Relaxed point defects in V3P2O8 (Cmc21)

Each is one defect in a periodic cell, named by the atoms that it adds and removes. Nearby atoms may have rearranged, and its site needn't be the most stable one. Unless it was free, the lattice is the bulk crystal's, which may come from another functional.

One V vacancy (O64P16V23, net moment 2.9 μB), relaxed in r2SCAN+U:
103
Lattice="-0.0051 9.6043 0 0 0 10.4345 12.0797 9.5978 10.4345" pbc="T T T"
P 0.045 0.814 1.091
O 1.147 4.967 1.779
O 1.214 9.738 1.824
V 0.013 8.247 2.856
O 1.779 2.586 3.534
O 1.783 7.336 3.5
O 3.145 4.74 4.15
P 3.07 3.216 4.21
P 2.945 8.014 4.236
O 2.888 9.539 4.158
O 0.009 9.319 4.805
V 4.508 6.034 5.201
V 1.54 10.827 5.228
O 2.988 2.708 5.661
O 3.072 7.514 5.693
P -0.002 4.045 6.138
O 0 2.449 6.234
O 6.035 7.244 6.234
P 6.024 8.85 6.165
P 0.013 8.762 6.285
P 6.037 13.576 6.28
O -0.004 7.294 6.428
O 6.033 12.109 6.414
O 1.204 4.622 6.909
O 4.813 4.735 6.898
O 1.259 9.494 6.91
O 7.274 14.317 6.917
O 4.803 9.383 6.954
O 7.225 9.398 6.98
V 2.996 3.716 7.57
V 3.034 8.42 7.63
V 0.055 6.012 8.099
V 6.026 6.188 8.146
V 6.021 10.807 8.075
V 0.04 1.363 8.161
O 1.838 2.278 8.649
O 1.832 6.964 8.62
O 4.23 7.07 8.712
O 7.867 7.051 8.672
O 7.864 11.834 8.743
O 4.268 11.931 8.746
O 3.021 9.701 9.212
O 3.149 4.868 9.349
O 9.208 9.669 9.369
P 3 11.182 9.385
P 9.143 11.191 9.434
O 8.937 14.466 9.365
P 9.018 15.991 9.441
P 3.036 6.411 9.48
O 6.037 9.954 9.94
O 6.036 5.098 10.033
V 4.47 3.601 10.449
V 7.569 13.174 10.417
V 10.606 17.983 10.449
O 2.969 6.826 10.918
O 3.077 11.656 10.859
O 9.029 11.707 10.882
O 9.119 16.485 10.892
P 6.046 10.36 11.376
P 12.033 15.151 11.383
P 6.043 5.642 11.514
O 6.043 11.963 11.452
O 11.937 16.686 11.52
O 6.074 7.106 11.675
O 12.073 11.892 11.764
O 10.851 9.665 12.145
O 7.278 14.479 12.129
O 4.815 4.901 12.162
O 4.85 9.811 12.21
O 7.251 9.803 12.178
O 10.851 14.48 12.206
V 3.035 10.68 12.743
V 2.949 5.929 12.767
V 9.053 10.705 12.767
V 9.099 15.5 12.784
V 6.035 8.428 13.295
V 6.027 13.037 13.335
V 12.057 13.222 13.259
O 4.205 12.153 13.856
O 7.848 12.15 13.881
O 10.281 16.928 13.899
O 4.219 7.38 13.972
O 7.855 7.359 13.975
O 10.282 12.177 13.967
O 9.203 9.525 14.584
O 8.931 14.334 14.598
P 9.137 8.001 14.658
P 8.998 12.809 14.657
O 12.063 13.992 15.103
O 6.049 9.256 15.158
O 6.047 14.127 15.23
V 10.562 10.816 15.644
V 7.582 6.031 15.672
O 9.027 7.507 16.115
O 9.106 12.294 16.104
O 10.864 9.515 17.347
O 10.888 14.23 17.367
V 9.036 8.493 18.005
V 9.103 13.286 17.998
O 10.29 11.858 19.088
O 10.297 16.62 19.178
O 12.044 14.721 20.381
O 12.04 9.98 20.482
